Relaxed surfaces of Ti2Cu3Al (P63/mmc)

Miller indices refer to the conventional cell with roughly a = 5.0 Å, c = 8.0 Å. A slab's termination, or an adsorbate's site, needn't be the most stable one. Unless it was free, the lattice is the bulk crystal's, which may come from another functional.

A (0001) slab (4 Al, 12 Cu and 8 Ti atoms, net moment 11.6 μB), relaxed in r2SCAN with the first 8 atoms held:
24
Lattice="4.9452 0 0 -2.4726 4.2827 0 0 0 28.9917" pbc="T T F"
Ti 2.473 1.428 12.761
Al 0 0 13.261
Ti 0 2.855 13.761
Cu 1.269 0.733 15.231
Cu 3.676 0.733 15.231
Cu 2.473 2.818 15.231
Ti 0 2.855 16.701
Al 0 0 17.201
Cu 1.258 0.726 7.418
Cu 3.687 0.726 7.418
Cu 2.473 2.83 7.418
Ti 0 2.855 8.847
Al 0 0 9.362
Ti 2.473 1.428 9.786
Cu 0 1.469 11.291
Cu -1.201 3.548 11.291
Cu 1.201 3.548 11.291
Ti 2.473 1.428 17.714
Cu 0 1.448 19.189
Cu -1.219 3.559 19.189
Cu 1.219 3.559 19.189
Ti 2.473 1.428 20.592
Al 0 0 21.308
Ti 0 2.855 21.408

A (10-10) slab (6 Al, 18 Cu and 12 Ti atoms, net moment 17.9 μB), relaxed in r2SCAN:
36
Lattice="4.9452 0 0 0 7.8809 0 0 0 26.1956" pbc="T T F"
Cu 2.473 5.911 7.381
Ti 0 4.515 7.583
Ti 0 7.306 7.583
Cu 1.174 1.97 8.143
Cu 3.771 1.97 8.143
Al 2.473 0.001 8.797
Al 2.473 3.939 8.797
Cu 1.212 5.911 9.594
Cu 3.733 5.911 9.594
Ti 0 0.479 10.205
Ti 0 3.462 10.205
Cu 2.473 1.97 10.301
Ti 2.473 4.441 11.684
Cu 0 5.911 11.658
Ti 2.473 7.381 11.684
Cu 1.266 1.97 12.358
Cu 3.679 1.97 12.358
Al 0 0 13.098
Al 0 3.94 13.098
Cu 1.266 5.911 13.838
Cu 3.679 5.911 13.838
Ti 2.473 0.5 14.512
Cu 0 1.97 14.538
Ti 2.473 3.44 14.512
Cu 2.473 5.911 15.894
Ti 0 4.419 15.991
Ti 0 7.402 15.991
Cu 1.212 1.97 16.602
Cu 3.733 1.97 16.602
Al 2.473 3.942 17.399
Al 2.473 7.879 17.399
Cu 1.174 5.911 18.052
Cu 3.771 5.911 18.052
Ti 0 0.575 18.612
Ti 0 3.366 18.612
Cu 2.473 1.97 18.815

A (11-22) slab (10 Al, 30 Cu and 20 Ti atoms, net moment 29.9 μB), relaxed in r2SCAN:
60
Lattice="8.5653 0 0 0 9.304 0 0 0 25.1721" pbc="T T F"
Cu 1.472 4.989 7.576
Al 4.231 2.004 8.338
Al 8.541 6.756 8.29
Ti 7.115 1.613 8.36
Cu 3.583 4.385 8.385
Cu 7.865 4.378 8.439
Ti 5.698 6.239 8.366
Cu 0.834 9.105 8.427
Cu 4.929 9.013 8.473
Ti 1.421 2.484 8.779
Ti 2.853 7.093 8.764
Cu 5.747 3.683 9.382
Cu 7.086 8.365 9.377
Ti 2.852 0.293 10.212
Ti 1.435 4.943 10.211
Al 0.01 0.689 10.53
Cu 3.558 2.989 10.523
Cu 7.829 3.06 10.469
Al 4.269 5.328 10.542
Cu 0.722 7.645 10.506
Cu 5.008 7.695 10.474
Ti 5.732 1.137 10.72
Ti 7.116 5.796 10.721
Cu 1.465 2.385 11.554
Cu 2.812 7.032 11.553
Ti 5.714 3.609 12.299
Ti 7.133 8.27 12.301
Cu 3.546 1.73 12.556
Cu 7.837 1.708 12.619
Al 0 4.047 12.586
Cu 0.728 6.387 12.553
Cu 5.019 6.364 12.616
Al 4.283 8.699 12.586
Ti 2.851 4.485 12.873
Ti 1.432 9.128 12.871
Cu 5.754 1.062 13.619
Cu 7.1 5.709 13.618
Ti 1.449 2.298 14.451
Ti 2.833 6.957 14.452
Al 4.296 2.767 14.63
Cu 5.008 5.105 14.649
Al 8.556 7.405 14.642
Cu 3.557 0.399 14.698
Cu 7.843 0.449 14.666
Cu 0.736 5.034 14.703
Ti 7.13 3.151 14.961
Ti 5.713 7.801 14.96
Cu 2.819 4.411 15.79
Cu 1.48 9.034 15.795
Ti 5.712 1.002 16.408
Ti 7.145 5.61 16.393
Cu 0.7 3.716 16.733
Cu 7.731 8.293 16.745
Cu 3.636 8.385 16.699
Ti 2.867 1.855 16.806
Cu 4.982 3.709 16.787
Al 4.335 6.09 16.834
Ti 1.45 6.482 16.812
Al 0.025 1.338 16.882
Cu 7.093 3.105 17.596

A (11-20) slab (10 Al, 30 Cu and 20 Ti atoms, net moment 31.7 μB), relaxed in r2SCAN:
60
Lattice="7.8809 0 0 0 8.5653 0 0 0 26.9979" pbc="T T F"
Cu 1.97 3.736 7.446
Cu 5.911 4.829 7.446
Al 0 0 8.531
Al 3.94 0 8.531
Cu 1.97 1.483 8.584
Cu 5.911 7.082 8.584
Ti 4.394 2.862 8.681
Ti 7.428 2.862 8.681
Ti 0.453 5.704 8.681
Ti 3.487 5.704 8.681
Cu 5.911 0.766 9.73
Cu 1.97 7.799 9.73
Cu 1.97 3.567 9.793
Cu 5.911 4.999 9.793
Ti 0.483 1.437 11.011
Ti 3.457 1.437 11.011
Cu 5.911 2.806 11.041
Cu 1.97 5.759 11.041
Ti 4.424 7.128 11.011
Ti 7.398 7.128 11.011
Al 0 4.283 11.09
Al 3.94 4.283 11.09
Cu 5.911 0.708 12.196
Cu 1.97 7.857 12.196
Cu 1.97 3.541 12.309
Cu 5.911 5.024 12.309
Al 0 0 13.499
Al 3.94 0 13.499
Cu 1.97 1.458 13.499
Ti 4.447 2.834 13.499
Ti 7.375 2.834 13.499
Ti 0.506 5.731 13.499
Ti 3.434 5.731 13.499
Cu 5.911 7.108 13.499
Cu 1.97 3.541 14.689
Cu 5.911 5.024 14.689
Cu 5.911 0.708 14.802
Cu 1.97 7.857 14.802
Al 0 4.283 15.908
Al 3.94 4.283 15.908
Ti 0.483 1.437 15.987
Ti 3.457 1.437 15.987
Cu 5.911 2.806 15.957
Cu 1.97 5.759 15.957
Ti 4.424 7.128 15.987
Ti 7.398 7.128 15.987
Cu 1.97 3.567 17.205
Cu 5.911 4.999 17.205
Cu 5.911 0.766 17.268
Cu 1.97 7.799 17.268
Ti 4.394 2.862 18.317
Ti 7.428 2.862 18.317
Ti 0.453 5.704 18.317
Ti 3.487 5.704 18.317
Cu 1.97 1.483 18.414
Cu 5.911 7.082 18.414
Al 0 0 18.467
Al 3.94 0 18.467
Cu 1.97 3.736 19.552
Cu 5.911 4.829 19.552

A (10-12) slab (8 Al, 24 Cu and 16 Ti atoms, net moment 23.2 μB), relaxed in r2SCAN:
48
Lattice="4.9452 0 0 0 11.6393 0 0 0 26.0684" pbc="T T F"
Ti 0 2.857 7.674
Cu 1.235 0.345 7.865
Cu 3.71 0.345 7.865
Ti 2.473 9.462 8.32
Cu 0 5.641 8.362
Al 0 7.989 8.562
Al 2.473 2.224 8.676
Cu 0 10.358 9.089
Ti 2.473 6.633 9.327
Cu 1.214 4.072 9.664
Cu 3.732 4.072 9.664
Ti 0 1.496 9.999
Ti 2.473 11.347 10.28
Cu 1.255 8.767 10.618
Cu 3.69 8.767 10.618
Ti 0 6.267 11.008
Cu 2.473 2.432 11.131
Al 2.473 4.855 11.615
Al 0 10.658 11.555
Cu 2.473 7.27 12.059
Ti 0 3.474 12.177
Cu 1.266 0.893 12.524
Cu 3.679 0.893 12.524
Ti 2.473 9.949 12.887
Ti 0 8.244 13.181
Cu 1.207 5.66 13.544
Cu 3.739 5.66 13.544
Ti 2.473 3.08 13.891
Cu 0 10.923 14.01
Al 0 1.699 14.453
Al 2.473 7.535 14.514
Cu 0 4.122 14.938
Ti 2.473 0.287 15.06
Cu 1.218 9.426 15.45
Cu 3.727 9.426 15.45
Ti 0 6.846 15.789
Ti 2.473 5.058 16.07
Cu 1.259 2.482 16.405
Cu 3.686 2.482 16.405
Ti 0 11.56 16.742
Cu 2.473 7.835 16.979
Al 0 4.33 17.392
Al 2.473 10.204 17.507
Cu 2.473 0.912 17.706
Ti 0 8.731 17.748
Cu 1.237 6.209 18.204
Cu 3.708 6.209 18.204
Ti 2.473 3.696 18.394

A (10-13) slab (10 Al, 30 Cu and 20 Ti atoms, net moment 30 μB), relaxed in r2SCAN with the first 19 atoms held:
60
Lattice="4.9452 0 0 2.4726 15.0725 0 0 0 25.6901" pbc="T T F"
Cu 3.676 13.077 10.886
Cu 6.214 13.077 10.886
Ti 2.473 0.582 11.029
Cu 4.945 4.339 11.622
Al 2.473 7.771 11.829
Cu 4.945 11.203 12.035
Ti 2.473 14.961 12.628
Cu 1.269 2.466 12.771
Cu 3.676 2.466 12.771
Ti 2.473 5.076 12.895
Al 4.945 13.482 12.948
Ti 4.945 6.816 13.001
Cu 3.741 9.426 13.125
Cu 6.149 9.426 13.125
Ti 2.473 12.004 13.268
Cu 2.473 0.689 13.862
Al 4.945 4.121 14.068
Cu 2.473 7.553 14.274
Ti 4.945 11.31 14.867
Al 2.473 14.983 7.399
Cu 2.473 3.458 7.759
Al 2.473 5.738 8.354
Ti 4.945 7.23 8.404
Cu 3.697 9.761 8.434
Cu 6.194 9.761 8.434
Ti 2.473 12.437 8.538
Cu 1.263 1.615 8.642
Cu 3.683 1.615 8.642
Ti 4.945 14.166 8.619
Ti 4.945 4.265 8.856
Cu 2.473 7.945 9.353
Al 4.945 11.48 9.524
Cu 2.473 14.859 9.845
Ti 2.473 3.561 10.387
Cu 1.218 6.101 10.528
Cu 3.727 6.101 10.528
Al 4.945 2.074 10.706
Ti 4.945 8.706 10.695
Ti 2.473 10.495 10.756
Cu 3.675 13.857 14.98
Cu 6.215 13.857 14.98
Ti 4.945 1.369 15.125
Ti 2.473 3.183 15.21
Al 2.473 9.836 15.166
Cu 1.252 5.792 15.367
Cu 3.693 5.792 15.367
Ti 4.945 8.357 15.549
Cu 2.473 12.126 16.214
Al 2.473 0.389 16.362
Cu 4.945 3.938 16.541
Ti 2.473 7.602 17.038
Cu 3.724 10.287 17.206
Cu 6.166 10.287 17.206
Ti 4.945 12.759 17.172
Ti 2.473 14.572 17.273
Cu 1.226 2.116 17.455
Cu 3.719 2.116 17.455
Ti 2.473 4.657 17.493
Al 4.945 6.146 17.547
Cu 4.945 8.444 18.124

A (10-11) slab (6 Al, 18 Cu and 12 Ti atoms, net moment 18 μB), relaxed in r2SCAN with the first 12 atoms held:
36
Lattice="4.9452 0 0 2.4726 8.9694 0 0 0 25.42" pbc="T T F"
Cu 1.204 2.799 11.113
Cu 3.741 2.799 11.113
Al 2.473 4.88 11.41
Cu 3.741 6.961 11.707
Cu 6.149 6.961 11.707
Ti 2.473 0.494 12.276
Cu 4.945 1.803 12.945
Ti 4.945 4.637 12.903
Al 2.473 8.342 13.291
Cu 2.473 5.911 13.638
Ti 2.473 3.077 13.68
Ti 4.945 7.221 14.307
Cu 3.722 4.888 7.505
Cu 6.168 4.888 7.505
Al 4.945 6.973 7.58
Cu 1.176 0.031 8.038
Cu 3.77 0.031 8.038
Ti 4.945 2.532 8.612
Ti 2.473 6.703 9.097
Cu 2.473 3.814 9.194
Al 2.473 1.415 9.542
Ti 4.945 5.096 9.907
Cu 4.945 7.919 9.882
Ti 4.945 0.331 10.521
Cu 1.264 0.739 14.891
Cu 3.681 0.739 14.891
Al 4.945 2.86 15.146
Cu 3.691 4.937 15.466
Cu 6.199 4.937 15.466
Ti 2.473 7.383 16.043
Ti 2.473 2.579 16.546
Cu 4.945 8.734 16.771
Al 4.945 6.343 17.176
Ti 4.945 1.063 17.288
Cu 4.945 3.809 17.417
Ti 2.473 4.989 17.811

A (11-23) slab (12 Al, 36 Cu and 24 Ti atoms, net moment 35.6 μB), relaxed in r2SCAN with the first 29 atoms held:
72
Lattice="8.5653 0 0 4.2827 10.8228 0 0 0 25.4793" pbc="T T F"
Ti 2.855 6.103 10.82
Cu 5.748 2.609 10.927
Cu 9.298 8.043 10.904
Cu 5.015 7.998 10.951
Ti 7.138 9.939 11.035
Al 4.283 10.303 11.377
Ti 9.993 10.667 11.72
Cu 7.833 1.784 11.804
Cu 7.1 7.173 11.828
Cu 3.55 1.74 11.851
Ti 9.993 3.68 11.935
Al 4.283 4.044 12.278
Ti 7.138 4.408 12.62
Cu 1.465 0.915 12.728
Cu 5.015 6.348 12.704
Cu 9.298 6.304 12.751
Ti 11.42 8.244 12.835
Al 8.565 8.608 13.178
Ti 5.71 8.972 13.521
Cu 3.55 0.09 13.604
Cu 2.818 5.479 13.628
Cu 7.833 0.045 13.652
Ti 5.71 1.985 13.735
Al 8.565 2.349 14.078
Ti 2.855 2.713 14.421
Cu 9.298 4.654 14.505
Cu 10.03 10.043 14.528
Cu 5.015 4.609 14.552
Ti 7.138 6.549 14.636
Cu 0.754 0.715 7.532
Ti 2.729 2.543 7.685
Al 8.446 2.943 7.717
Ti 5.695 3.346 8.298
Cu 3.589 5.16 8.33
Cu 7.717 5.259 8.272
Cu 7.099 10.565 8.346
Ti 10.017 7.02 8.561
Al 4.35 7.402 8.627
Cu 9.997 4.335 9.082
Ti 7.165 7.828 9.12
Cu 5.006 9.706 9.083
Cu 9.24 9.679 9.152
Ti 7.155 0.835 9.293
Al 4.339 1.181 9.518
Ti 1.419 1.571 9.923
Cu 3.529 3.478 10.033
Cu 11.383 8.875 9.96
Cu 7.837 3.43 10.067
Ti 5.72 5.394 10.163
Al 8.554 5.724 10.512
Al 4.269 6.933 14.936
Ti 10.007 7.263 15.313
Cu 7.823 9.163 15.429
Cu 12.131 9.228 15.393
Ti 1.436 0.266 15.535
Cu 7.084 3.754 15.477
Al 4.346 0.649 15.934
Ti 7.16 0.998 16.158
Cu 4.946 2.982 16.306
Cu 9.294 2.915 16.352
Ti 2.848 4.843 16.379
Cu 5.734 8.325 16.361
Al 8.528 5.162 16.842
Ti 5.703 5.637 16.886
Cu 2.831 2.092 17.112
Cu 3.59 7.416 17.23
Cu 7.857 7.486 17.173
Ti 10.002 9.338 17.168
Al 4.19 9.737 17.735
Ti 7.049 10.085 17.771
Cu 0.787 1.115 17.934
Cu 10.033 6.715 17.91

A (11-21) slab (10 Al, 30 Cu and 20 Ti atoms, net moment 29.9 μB), relaxed in r2SCAN with the first 24 atoms held:
60
Lattice="8.5653 0 0 4.2827 8.2597 0 0 0 26.087" pbc="T T F"
Cu 3.55 3.799 10.889
Cu 7.1 7.919 10.92
Cu 7.833 3.779 10.951
Ti 7.138 1.062 11.36
Al 4.283 1.539 11.51
Ti 1.428 2.016 11.659
Cu 5.748 3.419 12.099
Cu 9.298 7.539 12.131
Cu 5.015 7.559 12.068
Ti 9.993 4.822 12.54
Al 4.283 5.299 12.689
Ti 7.138 5.776 12.839
Cu 7.833 3.059 13.248
Cu 3.55 3.039 13.31
Cu 11.383 7.179 13.279
Ti 2.855 0.322 13.719
Al 8.565 0.799 13.869
Ti 5.71 1.276 14.019
Cu 9.298 6.819 14.428
Cu 1.465 2.679 14.459
Cu 5.015 6.799 14.49
Ti 5.71 4.082 14.899
Al 8.565 4.559 15.048
Ti 2.855 5.036 15.198
Cu 0.995 0.719 7.433
Cu 4.742 0.804 7.485
Cu 5.755 4.899 7.609
Al 4.233 6.781 7.871
Ti 9.988 6.367 8.044
Ti 7.106 7.251 8.264
Cu 7.069 0.406 8.513
Cu 7.884 4.61 8.538
Cu 3.589 4.517 8.587
Ti 2.845 1.821 9.11
Al 8.559 2.295 9.079
Ti 5.72 2.712 9.325
Cu 5.012 0.044 9.724
Cu 10.038 4.152 9.709
Cu 0.701 0.003 9.776
Ti 5.718 5.537 10.159
Al 8.565 6.03 10.393
Ti 11.404 6.5 10.446
Cu 3.551 2.347 15.603
Cu 7.093 6.432 15.609
Cu 7.83 2.301 15.658
Ti 11.388 7.875 16.077
Al 4.283 0.069 16.162
Ti 1.455 0.536 16.366
Cu 5.739 1.974 16.867
Cu 5.044 6.045 16.857
Cu 9.199 6.016 16.969
Ti 10.004 3.37 17.185
Ti 7.118 4.256 17.391
Al 4.259 3.824 17.487
Cu 7.92 1.566 17.919
Cu 11.363 5.774 17.869
Cu 3.464 1.492 17.977
Ti 7.101 7.126 18.224
Ti 10.064 8.093 18.459
Al 4.325 7.611 18.56

A (21-30) slab (14 Al, 42 Cu and 28 Ti atoms, net moment 41.4 μB), relaxed in r2SCAN:
84
Lattice="7.8809 0 0 0 13.0838 0 0 0 25.4913" pbc="T T F"
Cu 5.911 5.423 7.487
Ti 4.416 12.073 7.598
Ti 7.406 12.073 7.598
Cu 1.97 4.429 7.691
Cu 1.97 10.756 7.726
Al 3.957 9.297 7.887
Al 7.865 9.297 7.887
Cu 5.911 1.447 8.12
Cu 5.911 7.853 8.214
Cu 1.97 13.022 8.432
Ti 0.444 6.543 8.571
Ti 3.497 6.543 8.571
Cu 5.911 10.282 8.953
Ti 4.442 3.752 9.061
Ti 7.38 3.752 9.061
Cu 1.97 2.413 9.215
Cu 1.97 8.773 9.196
Al 0.009 0.969 9.49
Al 3.931 0.969 9.49
Cu 5.911 6.057 9.79
Cu 5.911 12.585 9.804
Cu 1.97 4.658 10.041
Ti 0.469 11.224 10.009
Ti 3.472 11.224 10.009
Cu 5.911 1.902 10.603
Ti 4.428 8.378 10.598
Ti 7.393 8.378 10.598
Cu 1.97 0.449 10.888
Cu 1.97 7.046 10.875
Al 0.001 5.603 11.191
Al 3.94 5.603 11.191
Cu 5.911 10.738 11.348
Cu 5.911 4.169 11.429
Ti 0.491 2.807 11.631
Ti 3.449 2.807 11.631
Cu 1.97 9.331 11.597
Ti 4.439 13.076 12.186
Ti 7.382 13.076 12.186
Cu 5.911 6.565 12.268
Cu 1.97 5.132 12.533
Cu 1.97 11.715 12.46
Al 0 10.28 12.746
Al 3.94 10.28 12.746
Cu 5.911 2.345 12.958
Cu 5.911 8.845 13.031
Cu 1.97 0.911 13.223
Ti 0.499 7.484 13.305
Ti 3.442 7.484 13.305
Ti 4.432 4.669 13.861
Ti 7.39 4.669 13.861
Cu 5.911 11.229 13.894
Cu 1.97 3.308 14.063
Cu 1.97 9.822 14.143
Al 3.941 1.874 14.3
Al 7.88 1.874 14.3
Cu 5.911 0.431 14.616
Cu 5.911 7.028 14.604
Cu 1.97 5.574 14.888
Ti 0.488 12.182 14.894
Ti 3.453 12.182 14.894
Cu 5.911 2.819 15.451
Ti 4.409 9.336 15.482
Ti 7.412 9.336 15.482
Cu 1.97 1.42 15.702
Cu 1.97 7.975 15.688
Al 3.95 6.507 16.002
Al 7.872 6.507 16.002
Cu 5.911 5.064 16.276
Cu 5.911 11.788 16.295
Ti 0.501 3.724 16.43
Ti 3.439 3.724 16.43
Cu 1.97 10.278 16.538
Ti 4.384 0.933 16.921
Ti 7.437 0.933 16.921
Cu 5.911 7.538 17.06
Cu 1.97 12.707 17.278
Cu 1.97 6.029 17.371
Al 0.016 11.263 17.605
Al 3.924 11.263 17.605
Cu 5.911 3.047 17.8
Cu 5.911 9.804 17.765
Ti 0.475 8.487 17.894
Ti 3.465 8.487 17.894
Cu 1.97 2.053 18.005

A (20-23) slab (14 Al, 42 Cu and 28 Ti atoms, net moment 40.4 μB), relaxed in r2SCAN with the first 33 atoms held:
84
Lattice="4.9452 0 0 2.4726 20.3349 0 0 0 26.7581" pbc="T T F"
Cu 2.473 4.004 11.153
Al 2.473 6.457 11.262
Cu 2.473 8.91 11.371
Cu 3.741 19.042 11.415
Cu 6.149 19.042 11.415
Ti 2.473 11.703 11.855
Al 4.945 0.697 12.092
Ti 4.945 5.168 12.053
Ti 2.473 16.561 12.131
Ti 4.945 10.026 12.329
Cu 1.269 2.687 12.769
Cu 3.676 2.687 12.769
Cu 4.945 12.819 12.813
Al 4.945 15.272 12.922
Cu 4.945 17.724 13.031
Cu 1.204 7.521 13.075
Cu 3.741 7.521 13.075
Ti 2.473 0.183 13.514
Ti 2.473 13.982 13.712
Ti 2.473 5.041 13.791
Al 2.473 9.511 13.752
Ti 2.473 18.84 13.989
Cu 3.741 11.501 14.429
Cu 6.149 11.501 14.429
Cu 4.945 1.298 14.472
Al 4.945 3.751 14.582
Cu 4.945 6.204 14.691
Cu 3.676 16.336 14.735
Cu 6.214 16.336 14.735
Ti 4.945 8.997 15.174
Ti 2.473 2.462 15.372
Al 4.945 18.326 15.412
Ti 4.945 13.855 15.451
Ti 4.945 3.898 7.653
Cu 4.945 6.872 7.938
Al 4.945 9.246 7.919
Cu 4.945 11.754 8.134
Cu 1.235 1.458 8.237
Cu 3.711 1.458 8.237
Ti 4.945 14.424 8.738
Al 2.473 3.447 8.757
Ti 2.473 7.916 8.85
Ti 4.945 19.364 9.017
Ti 2.473 12.712 9.135
Cu 1.209 5.437 9.433
Cu 3.736 5.437 9.433
Cu 2.473 15.485 9.421
Al 2.473 17.882 9.516
Cu 4.945 0.007 9.673
Cu 1.279 10.235 9.737
Cu 3.667 10.235 9.737
Ti 4.945 2.925 10.172
Ti 4.945 16.707 10.441
Ti 4.945 7.765 10.464
Al 4.945 12.214 10.482
Ti 2.473 1.181 10.703
Cu 3.674 14.22 11.116
Cu 6.216 14.22 11.116
Ti 2.473 7.326 15.678
Cu 2.473 10.101 16.113
Cu 3.69 20.331 16.089
Cu 6.2 20.331 16.089
Al 2.473 12.578 16.191
Cu 1.258 4.832 16.406
Cu 3.687 4.832 16.406
Cu 2.473 15.027 16.364
Ti 2.473 17.776 16.809
Ti 4.945 11.268 16.988
Ti 4.945 2.302 17.072
Al 4.945 6.829 17.089
Ti 4.945 16.069 17.324
Cu 1.232 8.836 17.754
Cu 3.714 8.836 17.754
Cu 4.945 18.972 17.808
Cu 2.473 3.431 17.895
Al 2.473 1.067 18.014
Cu 3.751 13.523 18.033
Cu 6.139 13.523 18.033
Ti 2.473 6.396 18.183
Ti 2.473 19.988 18.446
Ti 2.473 11.116 18.499
Al 2.473 15.475 18.785
Cu 3.696 17.535 19.22
Cu 6.194 17.535 19.22

A (20-21) slab (10 Al, 30 Cu and 20 Ti atoms, net moment 30.3 μB), relaxed in r2SCAN with the first 20 atoms held:
60
Lattice="4.9452 0 0 2.4726 16.3334 0 0 0 24.5566" pbc="T T F"
Al 4.945 15.21 10.45
Cu 2.473 4.965 10.586
Cu 3.676 13.117 10.64
Cu 6.214 13.117 10.64
Ti 2.473 10.551 10.663
Ti 4.945 6.374 11.007
Al 2.473 2.68 11.483
Ti 2.473 15.319 11.958
Cu 3.741 8.576 12.326
Cu 6.149 8.576 12.326
Ti 4.945 11.142 12.303
Cu 2.473 0.394 12.38
Al 2.473 6.482 12.516
Ti 4.945 1.823 12.729
Cu 1.204 4.389 12.706
Cu 3.741 4.389 12.706
Cu 2.473 12.57 12.652
Ti 4.945 13.979 13.074
Al 2.473 10.285 13.549
Ti 4.945 6.59 14.025
Al 4.945 3.657 7.459
Ti 2.473 0.138 7.974
Cu 4.945 1.407 8.17
Cu 3.654 9.675 8.305
Cu 6.237 9.675 8.305
Ti 2.473 12.271 8.349
Al 4.945 7.546 8.379
Cu 4.945 13.771 8.482
Cu 1.241 5.437 8.597
Cu 3.705 5.437 8.597
Ti 2.473 2.932 8.661
Ti 2.473 15.095 9.021
Al 4.945 11.437 9.388
Ti 2.473 7.673 9.821
Cu 1.202 0.975 10.244
Cu 3.743 0.975 10.244
Ti 4.945 3.489 10.263
Cu 4.945 9.102 10.337
Ti 2.473 2.395 14.426
Cu 2.473 8.016 14.438
Cu 3.741 16.178 14.383
Cu 6.149 16.178 14.383
Al 2.473 14.096 14.542
Cu 4.945 3.865 14.707
Ti 4.945 9.471 14.8
Cu 3.741 11.984 14.778
Cu 6.149 11.984 14.778
Ti 2.473 5.323 15.209
Al 4.945 1.52 15.662
Ti 4.945 14.147 16.003
Ti 2.473 10.043 16.326
Cu 1.207 7.547 16.396
Cu 3.738 7.547 16.396
Cu 2.473 15.507 16.533
Ti 2.473 0.651 16.684
Cu 1.294 3.287 16.739
Cu 3.651 3.287 16.739
Al 4.945 5.406 16.685
Cu 4.945 11.403 16.813
Ti 2.473 12.83 17.035

A (0001) slab (16 Al, 48 Cu and 32 Ti atoms, net moment 46.2 μB), relaxed in r2SCAN:
96
Lattice="4.9452 0 0 0 17.1307 0 0 0 30.4619" pbc="T T F"
Cu 2.473 11.4 7.412
Cu 1.221 13.525 7.419
Cu 3.725 13.525 7.419
Cu 1.255 9.342 7.485
Cu 3.691 9.342 7.485
Cu 0 15.574 7.499
Ti 0 11.403 8.859
Ti 2.473 15.673 8.895
Ti 2.473 7.154 8.982
Ti 0 2.918 9.056
Al 0 0.113 9.19
Al 2.473 4.3 9.172
Al 0 8.452 9.318
Al 2.473 12.828 9.379
Ti 2.473 9.971 9.799
Ti 0 14.297 9.784
Ti 2.473 1.471 9.888
Ti 0 5.675 9.914
Cu 1.256 16.42 11.231
Cu 3.69 16.42 11.231
Cu 0 1.472 11.288
Cu 1.222 3.571 11.297
Cu 3.724 3.571 11.297
Cu 2.473 5.731 11.286
Cu 1.27 7.827 11.323
Cu 3.676 7.827 11.323
Cu 0 10.002 11.263
Cu 1.199 12.097 11.296
Cu 3.746 12.097 11.296
Cu 2.473 14.325 11.288
Ti 2.473 1.435 12.745
Ti 0 14.278 12.736
Ti 0 5.716 12.783
Ti 2.473 9.989 12.764
Al 0 17.123 13.242
Al 2.473 4.294 13.286
Al 0 8.574 13.286
Al 2.473 12.847 13.253
Ti 0 2.86 13.744
Ti 2.473 15.707 13.718
Ti 2.473 7.145 13.78
Ti 0 11.417 13.76
Cu 1.268 0.735 15.21
Cu 3.677 0.735 15.21
Cu 2.473 2.819 15.239
Cu 1.203 5.019 15.249
Cu 3.742 5.019 15.249
Cu 2.473 11.384 15.223
Cu 1.203 13.584 15.213
Cu 3.742 13.584 15.213
Cu 0 15.669 15.209
Cu 0 7.103 15.253
Cu 1.268 9.3 15.251
Cu 3.677 9.3 15.251
Ti 0 2.852 16.702
Ti 2.473 7.142 16.744
Ti 0 11.426 16.717
Ti 2.473 15.71 16.682
Al 0 0.009 17.176
Al 2.473 4.282 17.208
Al 0 8.557 17.22
Al 2.473 12.859 17.175
Ti 2.473 1.423 17.698
Ti 0 5.713 17.726
Ti 2.473 10.001 17.717
Ti 0 14.281 17.679
Cu 1.27 16.392 19.139
Cu 3.676 16.392 19.139
Cu 0 1.437 19.199
Cu 1.199 3.532 19.166
Cu 3.746 3.532 19.166
Cu 2.473 5.759 19.174
Cu 1.256 7.854 19.231
Cu 3.69 7.854 19.231
Cu 0 10.037 19.174
Cu 1.222 12.136 19.165
Cu 3.724 12.136 19.165
Cu 2.473 14.297 19.176
Ti 0 14.24 20.548
Ti 2.473 10.036 20.574
Ti 2.473 1.406 20.663
Ti 0 5.732 20.678
Al 2.473 4.263 21.083
Al 0 17.018 21.144
Al 0 8.678 21.272
Al 2.473 12.865 21.29
Ti 0 11.484 21.406
Ti 2.473 15.719 21.48
Ti 0 2.837 21.603
Ti 2.473 7.108 21.567
Cu 1.255 0.776 22.977
Cu 3.691 0.776 22.977
Cu 2.473 2.835 23.05
Cu 1.221 4.959 23.042
Cu 3.725 4.959 23.042
Cu 0 7.008 22.963
